Relaxed structures: P63mc CdS(11-20) on P63/mmc BN(0001)

2 cells of CdS(11-20) on 17 of BN(0001), with [0001] along [5-4-10]; the film is strained by −0.9% and −4.3% in the plane and +3.3% along its normal. The learned potential PET-MAD placed the film on the substrate, for up to three pairs of terminations. DFT then relaxed up to 6 Å on each side of the interface, with the rest of the substrate held and the rest of the film rigid, and the same atoms of each slab alone.

The strained slab of P63mc CdS(11-20) alone (36 Cd and 36 S atoms), relaxed in r2SCAN+rVV10:
72
Lattice="-1.2511 6.5011 0 -13.7626 -2.1671 0 0 0 30.72" pbc="T T F"
S -9.153 3.277 6.647
S -2.272 4.36 6.647
S -12.697 -0.569 6.666
S -5.816 0.514 6.666
Cd -7.736 -0.876 7.28
Cd -0.855 0.208 7.28
Cd -13.758 1.547 7.268
Cd -6.877 2.63 7.268
Cd -11.612 -1.105 8.857
Cd -4.731 -0.021 8.857
Cd -10.009 2.474 8.86
Cd -3.128 3.557 8.86
S -9.349 0.007 8.982
S -2.468 1.09 8.982
S -12.5 2.872 8.979
S -5.619 3.955 8.979
S -9.039 3.388 11.047
S -2.158 4.472 11.047
Cd -8.169 -0.612 11.127
S -12.81 -0.54 11.052
S -5.929 0.543 11.052
Cd -1.288 0.472 11.127
Cd -13.432 1.914 11.122
Cd -6.55 2.997 11.122
Cd -11.659 -1.129 13.218
S -9.409 0.013 13.216
Cd -4.777 -0.046 13.218
S -2.528 1.097 13.216
Cd -9.963 2.484 13.217
S -12.445 2.883 13.217
Cd -3.082 3.568 13.217
S -5.564 3.967 13.217
Cd -8.218 -0.587 15.36
S -12.85 -0.528 15.359
Cd -1.337 0.496 15.36
S -5.969 0.555 15.359
Cd -13.404 1.942 15.359
Cd -6.523 3.026 15.359
S -9.004 3.425 15.359
S -2.123 4.509 15.359
Cd -11.659 -1.129 17.503
S -9.409 0.013 17.502
Cd -4.777 -0.046 17.503
S -2.528 1.097 17.502
Cd -9.963 2.484 17.502
S -12.445 2.883 17.502
Cd -3.082 3.568 17.502
S -5.564 3.967 17.502
Cd -8.169 -0.613 19.592
Cd -1.288 0.471 19.592
Cd -13.432 1.913 19.596
Cd -6.551 2.997 19.596
S -12.81 -0.541 19.669
S -5.929 0.543 19.669
S -9.04 3.387 19.674
S -2.159 4.471 19.674
S -9.35 0.005 21.738
S -2.468 1.089 21.738
S -12.501 2.87 21.741
S -5.619 3.954 21.741
Cd -11.613 -1.107 21.863
Cd -4.731 -0.023 21.863
Cd -10.009 2.472 21.86
Cd -3.128 3.556 21.86
Cd -7.737 -0.878 23.439
Cd -0.856 0.205 23.439
Cd -13.758 1.544 23.452
Cd -6.877 2.628 23.452
S -12.698 -0.572 24.054
S -5.817 0.512 24.054
S -9.153 3.275 24.073
S -2.272 4.358 24.073
